Relaxed surfaces of Ti9Ta11C16Ge8 (R-3m)

Miller indices refer to the conventional cell with roughly a = 6.2 Å, c = 49.1 Å. A slab's termination, or an adsorbate's site, needn't be the most stable one. Unless it was free, the lattice is the bulk crystal's, which may come from another functional.

A (0001) slab (16 C, 8 Ge, 11 Ta and 9 Ti atoms), relaxed in RPBE:
44
Lattice="6.307 0 0 -3.1535 5.462 0 0 0 29.047" pbc="T T F"
Ge 0 0 7.083
Ge -1.423 2.82 7.248
Ge 1.423 2.82 7.248
Ge 0 5.284 7.248
Ti 1.574 0.909 9.477
Ti 4.733 0.909 9.477
Ti 3.153 3.645 9.477
Ti 0 3.641 9.556
C 0 1.81 10.601
C 3.153 1.821 10.574
C -1.586 4.557 10.601
C 1.586 4.557 10.601
Ta 0 0 11.901
Ta 3.153 0.013 11.929
Ta 1.588 2.724 11.929
Ta 4.719 2.724 11.929
C 1.587 0.916 13.247
C 4.72 0.916 13.247
C 0 3.641 13.237
C 3.153 3.63 13.247
Ta 0 1.821 14.524
Ti 3.153 1.821 14.524
Ta -1.577 4.552 14.524
Ta 1.577 4.552 14.524
C 0 0 15.81
C 3.153 0.012 15.8
C 1.587 2.725 15.8
C 4.72 2.725 15.8
Ta 1.588 0.917 17.118
Ta 4.719 0.917 17.118
Ta 0 3.641 17.146
Ta 3.153 3.628 17.118
C 0 1.832 18.446
C -1.567 4.546 18.446
C 1.567 4.546 18.446
C 3.153 1.821 18.473
Ti 0 0 19.491
Ti -1.574 2.733 19.57
Ti 1.574 2.733 19.57
Ti 0 5.459 19.57
Ge 1.423 0.821 21.799
Ge 4.884 0.821 21.799
Ge 3.153 3.819 21.799
Ge 0 3.641 21.964

A (0001) slab with F added as an adsorbate (16 C, 1 F, 8 Ge, 11 Ta and 9 Ti atoms), relaxed in RPBE with the first 24 atoms held:
45
Lattice="6.307 0 0 -3.1535 5.462 0 0 0 29.047" pbc="T T F"
Ge 0 0 5.833
Ge -1.423 2.82 5.998
Ge 1.423 2.82 5.998
Ge 0 5.284 5.998
Ti 1.574 0.909 8.227
Ti 4.733 0.909 8.227
Ti 3.153 3.645 8.227
Ti 0 3.641 8.306
C 3.153 1.821 9.324
C 0 1.81 9.351
C -1.586 4.557 9.351
C 1.586 4.557 9.351
Ta 0 0 10.651
Ta 3.153 0.013 10.679
Ta 1.588 2.724 10.679
Ta 4.719 2.724 10.679
C 1.587 0.916 11.997
C 4.72 0.916 11.997
C 0 3.641 11.987
C 3.153 3.63 11.997
Ta 0 1.821 13.274
Ti 3.153 1.821 13.274
Ta -1.577 4.552 13.274
Ta 1.577 4.552 13.274
C 0.001 0.001 14.564
C 3.152 0.011 14.554
C 1.586 2.724 14.554
C 4.721 2.726 14.553
Ta 1.582 0.913 15.868
Ta 4.725 0.919 15.873
Ta -0.006 3.638 15.891
Ta 3.158 3.632 15.873
C -0.004 1.825 17.214
C 3.157 1.823 17.217
C -1.575 4.546 17.214
C 1.574 4.55 17.169
Ti 1.577 2.758 18.294
Ti 0.024 5.449 18.294
Ti 3.128 5.448 18.286
Ti -1.577 2.731 18.352
Ge 1.553 0.897 20.302
Ge 4.736 0.73 20.58
Ge 0.157 3.732 20.572
Ge 3 3.737 20.58
F 1.577 0.911 22.083
